Relaxed crystal structures

Sr9Sn3N2 (P-3m1), relaxed in r2SCAN+rVV10:
{"group": "P-3m1", "cell": {"a": 7.4, "c": 9.087}, "sites": [["Sr", "3e", 0.5, 0, 0], ["Sr", "6i", 0.1742, 0.8258, 0.3226], ["Sn", "1a", 0, 0, 0], ["Sn", "2d", "1/3", "2/3", 0.6626], ["N", "2d", "1/3", "2/3", 0.1709]]}

Gd2Hg (I4/mmm), relaxed in r2SCAN+rVV10:
{"group": "I4/mmm", "cell": {"a": 3.763, "c": 11.875}, "sites": [["Gd", "4e", 0, 0, 0.3497], ["Hg", "2a", 0, 0, 0]]}

Mn5SiB2 (I4/mcm), relaxed in r2SCAN+rVV10:
{"group": "I4/mcm", "cell": {"a": 5.57, "c": 10.354}, "sites": [["Mn", "4c", 0, 0, 0], ["Mn", "16l", 0.1695, 0.6695, 0.1367], ["Si", "4a", 0, 0, 0.25], ["B", "8h", 0.3813, 0.8813, 0]]}

Mn5SiB2 (I4/mcm), relaxed in PBEsol:
{"group": "I4/mcm", "cell": {"a": 5.482, "c": 10.107}, "sites": [["Mn", "4c", 0, 0, 0], ["Mn", "16l", 0.1635, 0.6635, 0.1377], ["Si", "4a", 0, 0, 0.25], ["B", "8h", 0.3761, 0.8761, 0]]}

LiPuGa4 (P-6m2), relaxed in r2SCAN+rVV10:
{"group": "P-6m2", "cell": {"a": 4.307, "c": 6.92}, "sites": [["Li", "1a", 0, 0, 0], ["Pu", "1b", 0, 0, 0.5], ["Ga", "2h", "1/3", "2/3", 0.1911], ["Ga", "2i", "2/3", "1/3", 0.2705]]}

Fe2Ni3 (C2/m), relaxed in r2SCAN+rVV10:
{"group": "C2/m", "cell": {"a": 7.836, "b": 3.506, "c": 5.544, "beta": 133.95}, "sites": [["Fe", "4i", 0.4079, 0, 0.2033], ["Ni", "2a", 0, 0, 0], ["Ni", "4i", 0.1995, 0, 0.6022]]}

GdSiB (P-6m2), relaxed in r2SCAN+rVV10:
{"group": "P-6m2", "cell": {"a": 3.56, "c": 4.183}, "sites": [["Gd", "1a", 0, 0, 0], ["Si", "1d", "1/3", "2/3", 0.5], ["B", "1f", "2/3", "1/3", 0.5]]}

Gd2Hg (Pnma), relaxed in r2SCAN+rVV10:
{"group": "Pnma", "cell": {"a": 6.964, "b": 5.104, "c": 9.423}, "sites": [["Gd", "4c", 0.0135, 0.25, 0.8049], ["Gd", "4c", 0.1759, 0.25, 0.4189], ["Hg", "4c", 0.2377, 0.25, 0.0965]]}

Gd2Hg (P63/mmc), relaxed in r2SCAN+rVV10:
{"group": "P6_3/mmc", "cell": {"a": 5.269, "c": 6.815}, "sites": [["Gd", "2a", 0, 0, 0], ["Gd", "2d", "1/3", "2/3", 0.75], ["Hg", "2c", "1/3", "2/3", 0.25]]}

Fe2Ni3 (I4/mmm), relaxed in r2SCAN+rVV10:
{"group": "I4/mmm", "cell": {"a": 2.493, "c": 17.555}, "sites": [["Ni", "2a", 0, 0, 0], ["Fe", "4e", 0, 0, 0.3995], ["Ni", "4e", 0, 0, 0.2013]]}

LiYGa4 (P-6m2), relaxed in r2SCAN+rVV10:
{"group": "P-6m2", "cell": {"a": 4.283, "c": 6.872}, "sites": [["Li", "1a", 0, 0, 0], ["Y", "1b", 0, 0, 0.5], ["Ga", "2h", "1/3", "2/3", 0.1895], ["Ga", "2i", "2/3", "1/3", 0.2761]]}
